Relaxed structures: P63/mmc Ti(0001) on I4/mmm KAgO(101)

8 cells of Ti(0001) on 1 of KAgO(101), with [14-50] along [1-1-1]; the film is strained by −3.7% and −4.7% in the plane and +2.8% along its normal. The learned potential PET-MAD placed the film on the substrate, for up to three pairs of terminations. DFT then relaxed up to 6 Å on each side of the interface, with the rest of the substrate held and the rest of the film rigid, and the same atoms of each slab alone.

The interface (Ag16K16O16Ti40), relaxed in r2SCAN+rVV10:
88
Lattice="7.4203 0 0 0.9846 7.3546 0 0 0 43.2" pbc="T T F"
K 4.741 2.208 6.577
O 5.081 4.41 7.542
Ag 5.001 6.348 8.114
K 1.494 1.378 8.177
Ag 6.958 4.114 8.244
O 4.003 0.964 8.745
O 1.416 3.82 8.977
Ag 5.897 0.684 9.53
Ag 1.417 5.769 9.607
K 3.861 3.48 9.732
O 0.369 0.362 10.271
K 2.867 0.197 11.227
K 0.546 2.823 11.287
O 3.017 2.64 12.211
K 7.969 6.973 12.762
Ag 4.923 2.365 12.905
Ag 2.998 4.565 12.905
O 6.829 2.129 13.612
O 3.017 6.486 13.612
Ag 6.848 4.05 14.319
Ag 4.923 6.25 14.319
K 1.877 1.642 14.462
O 6.829 5.976 15.013
K 6 1.09 15.977
K 1.877 5.802 15.977
O 1.048 0.917 16.941
K 6 5.25 17.492
Ag 2.954 0.642 17.635
Ag 1.029 2.842 17.635
O 4.86 0.406 18.342
O 1.048 4.763 18.342
Ag 4.879 2.327 19.05
Ag 2.954 4.527 19.05
K 8.312 7.274 19.192
O 4.856 4.252 19.761
K 7.338 4.069 20.694
K 5.001 6.764 20.68
O 7.448 6.517 21.616
Ag 6.431 1.104 22.28
K 4.225 3.758 22.285
Ag 1.96 6.336 22.29
O 6.608 2.981 23.021
O 3.86 6.276 22.97
K 1.685 1.869 23.773
K 6.468 5.638 23.929
Ag 3.34 6.181 25.049
Ag 6.058 2.339 25.052
O 2.091 2.779 26.133
Ti 2.642 4.378 27.034
Ti 3.216 1.601 27.181
Ti 0.518 2.481 27.238
Ti 5.837 0.687 27.283
Ti 2.029 7.06 27.328
Ti 5.282 3.474 27.384
Ti 7.399 5.266 27.426
Ti 4.76 6.208 27.391
Ti 3.626 3.145 29.539
Ti 1.049 4.06 29.535
Ti 3.09 5.846 29.537
Ti 4.235 0.439 29.584
Ti 1.623 1.286 29.556
Ti 6.354 2.237 29.571
Ti 7.848 6.86 29.607
Ti 5.788 4.987 29.666
Ti 5.835 0.691 32.02
Ti 3.176 1.611 32.02
Ti 0.516 2.53 32.02
Ti 5.277 3.449 32.02
Ti 2.618 4.369 32.02
Ti 7.378 5.288 32.02
Ti 4.719 6.207 32.02
Ti 2.059 7.127 32.02
Ti 4.225 0.402 34.423
Ti 1.566 1.321 34.423
Ti 6.327 2.241 34.423
Ti 3.667 3.16 34.423
Ti 1.008 4.079 34.423
Ti 5.768 4.999 34.423
Ti 3.109 5.918 34.423
Ti 7.87 6.837 34.423
Ti 5.821 0.695 36.659
Ti 3.161 1.614 36.659
Ti 0.502 2.533 36.659
Ti 5.263 3.453 36.659
Ti 2.603 4.372 36.659
Ti 7.364 5.291 36.659
Ti 4.704 6.211 36.659
Ti 2.045 7.13 36.659

The strained slab of P63/mmc Ti(0001) alone (Ti40), relaxed in r2SCAN+rVV10:
40
Lattice="7.4203 0 0 0.9846 7.3546 0 0 0 22.4" pbc="T T F"
Ti 5.85 0.706 6.495
Ti 3.19 1.625 6.495
Ti 0.53 2.545 6.495
Ti 5.291 3.464 6.495
Ti 2.632 4.383 6.495
Ti 7.392 5.303 6.495
Ti 4.733 6.222 6.495
Ti 2.074 7.141 6.495
Ti 4.245 0.419 8.738
Ti 1.586 1.338 8.738
Ti 6.346 2.257 8.738
Ti 3.687 3.177 8.738
Ti 1.027 4.096 8.738
Ti 5.788 5.016 8.738
Ti 3.129 5.935 8.738
Ti 7.889 6.854 8.738
Ti 5.853 0.708 11.196
Ti 3.193 1.627 11.196
Ti 0.534 2.546 11.196
Ti 5.294 3.466 11.196
Ti 2.635 4.385 11.196
Ti 7.396 5.304 11.196
Ti 4.736 6.224 11.196
Ti 2.076 7.143 11.196
Ti 4.243 0.418 13.6
Ti 1.583 1.337 13.6
Ti 6.344 2.257 13.6
Ti 3.684 3.176 13.6
Ti 1.025 4.096 13.6
Ti 5.786 5.015 13.6
Ti 3.126 5.934 13.6
Ti 7.887 6.854 13.6
Ti 5.838 0.711 15.836
Ti 3.179 1.63 15.836
Ti 0.519 2.55 15.836
Ti 5.28 3.469 15.836
Ti 2.62 4.388 15.836
Ti 7.381 5.308 15.836
Ti 4.721 6.227 15.836
Ti 2.062 7.146 15.836
